Relaxed structures: GaAs0.75Sb0.25/In0.4375Al0.125Ga0.4375As on GaAs(001)

Each layer is strained to the substrate's lattice, and an alloy is one quasirandom cell.

A superlattice of the two layers (Al3As42Ga33In12Sb6), relaxed in r2SCAN:
96
Lattice="7.9917 0 0 0 7.9917 0 0 0 35.6821" pbc="T T T"
Ga 0.09 3.984 0.724
Ga 0.007 0.008 0.764
Ga 3.899 4.012 0.768
Ga 3.989 7.972 0.803
As 1.979 0.017 2.201
As 6.015 0.006 2.226
As 1.974 3.975 2.229
Sb 6.011 4.006 2.25
Ga 1.928 6 3.574
Ga 1.993 1.987 3.66
Ga 6.106 6.099 3.733
Ga 5.997 1.914 3.771
As 0.045 1.98 5.14
As 3.95 1.977 5.138
As 0.078 6.013 5.148
Sb 3.96 6.009 5.148
Ga 0.105 0.005 6.574
Ga 3.908 3.9 6.631
Ga 0.088 3.992 6.554
Ga 3.888 0.091 6.653
As 1.978 0.019 8.108
Sb 6.009 0.015 8.113
As 1.981 3.981 8.108
Sb 6.01 3.981 8.123
Ga 1.986 1.982 9.538
Ga 1.999 6.014 9.52
Ga 6.008 1.992 9.74
Ga 5.991 6 9.717
As 0.062 1.975 11.03
As 3.94 1.974 11.034
As 0.055 6.024 11.033
As 3.939 6.023 11.038
Ga 0.108 3.985 12.371
Ga 3.884 3.997 12.395
Ga 0.031 0.023 12.492
Ga 3.971 0.006 12.516
As 1.984 0.021 13.95
As 6.015 0.038 13.918
As 1.981 3.979 13.887
Sb 6.006 3.978 13.857
Ga 1.924 5.972 15.281
Ga 6.098 6.069 15.34
Ga 1.995 2.025 15.369
Ga 5.995 1.949 15.461
As 0.034 2.067 16.833
As 3.962 2.054 16.83
As 0.03 5.915 16.797
Sb 3.993 5.96 16.801
Al 0.02 4.003 18.322
Ga 3.987 3.933 18.37
In 0.052 7.971 18.372
In 3.943 0.08 18.494
As 6.003 3.97 19.723
As 2.001 4.054 19.808
As 6.027 0.021 19.971
As 1.961 7.913 20.109
Ga 2.022 5.904 21.44
In 5.962 5.919 21.45
In 1.995 2.076 21.508
In 5.988 2.071 21.501
As 0.101 5.866 22.922
As 3.887 5.962 23.021
As 7.986 2.107 23.106
As 3.99 1.998 23.153
Ga 0.037 4.043 24.51
Ga 3.964 4.017 24.496
In 0.026 7.931 24.493
Ga 3.946 7.944 24.502
As 5.993 4.109 25.839
As 2.004 4.003 25.953
As 5.889 7.883 25.967
As 2.079 7.989 26.078
Ga 2.014 2.048 27.424
In 5.976 2.049 27.414
Ga 2.016 5.949 27.422
Al 5.973 5.943 27.407
As 3.998 5.876 28.83
As 7.986 5.892 28.793
As 0.105 2.093 28.915
As 3.889 2.109 28.951
Al 0.037 4.036 30.375
Ga 3.946 4.04 30.418
In 0.03 7.949 30.373
In 3.965 7.947 30.374
As 5.999 4.012 31.737
As 5.991 0.003 31.938
As 1.981 4.119 31.888
As 2 7.868 32.027
In 2.015 2.02 33.432
In 5.979 2.066 33.457
In 5.994 5.943 33.478
Ga 1.996 5.974 33.505
As 0.013 1.997 35.047
As 0.09 5.986 35.022
As 3.904 5.985 35.025
As 3.985 2.002 35.102
